Ta3Mo3Sb2 (R32)

This crystal was built from V3Mo3Sb2 (R32; itself a constructed crystal) by replacing V by Ta.

Our DFT code relaxed the cell in r2SCAN, with our DFT code's soft PAW datasets, plane waves to 500 eV, Gaussian smearing of 0.1 eV. A copy was also relaxed with the hybrid HSE06 (our DFT code).

Computing times, on virtual CPUs of a shared AMD EPYC server
Method | k-points | One run
r2SCAN (our DFT code) | 7×7×7 | 52 s on 1 CPU
TM (VASP) | 7×7×7 | not given
r2SCAN+SOC (our DFT code) | 7×7×7 | 77 s on 2 CPUs
HSE06 (our DFT code) | 6×6×6 | 69 s on 4 CPUs
HISS (our DFT code) | 6×6×6 | 73 s on 4 CPUs
PBEsol+DMFT (w2dynamics) | 8×8×8 | not given
One run is the wall time to compute the 8-atom cell from scratch, at fixed geometry with those k-points, plus any analysis of its bands, orbitals and charges, which differs between methods. DMFT's k-points and times are for primitive cells, which can have fewer atoms, and one run covers its bands and all the iterations of its loop.

The resistivity is only the part that phonons cause in a perfect, ordered crystal, by the Boltzmann equation with harmonic phonons and no thermal expansion. In tests, half of 74 compounds measured 1.1 to 2 times r2SCAN's value, or 1.2 to 2.1 times PBEsol's, in part from their defects. A quarter measured more, carbides often several times as much, and a few about a third less than was computed. Spin-orbit coupling is left out, and can matter with Ta: in tests with Ta, W, Re, Ir and Pt, leaving it out put the resistivity 4 to 36% low. The mean over directions is the inverse of the mean conductivity, and is near a polycrystal's value. HSE06 tends to make a metal's bands too wide and its moments too large, so a GGA is often nearer to measurement.

data_Ta3Mo3Sb2
_symmetry_space_group_name_H-M 'R32'
_symmetry_Int_Tables_number 155
_cell_length_a 7.304
_cell_length_b 7.304
_cell_length_c 8.979
_cell_angle_alpha 90
_cell_angle_beta 90
_cell_angle_gamma 120
loop_
_atom_site_label
_atom_site_fract_x
_atom_site_fract_y
_atom_site_fract_z
Ta1 0 0.2464 0
Mo1 0 0.7469 0.5
Sb1 0 0 0.2554

At 0 K, r2SCAN finds no imaginary vibration in a supercell of 64 atoms.

Property | Method and value
Formation energy (eV/atom) | r2SCAN gives −0.102, HSE06 gives −0.160
Volume per atom (Å³) | r2SCAN gives 17.29, HSE06 gives 17.11
Resistivity from phonons at 300 K (mean over directions), in μΩ cm | r2SCAN gives 29.4

It has no band gap in r2SCAN, and the states at the Fermi level are mainly Mo d and Ta d. It has none in HSE06 or HISS either. rVV10 in the program VASP disagrees on the formation energy, giving 0.043 eV/atom. Dynamical mean-field theory (PBEsol+DMFT in w2dynamics; U = 3.2 eV and J = 0.53 eV on Mo d; a static U of 2 eV on Sb p) describes the paramagnet at 600 K. Such results depend on U and J, and some true Mott insulators stay metals. The paramagnet is a Fermi liquid. It has a mass enhancement of 1.1 and no large unscreened d moment.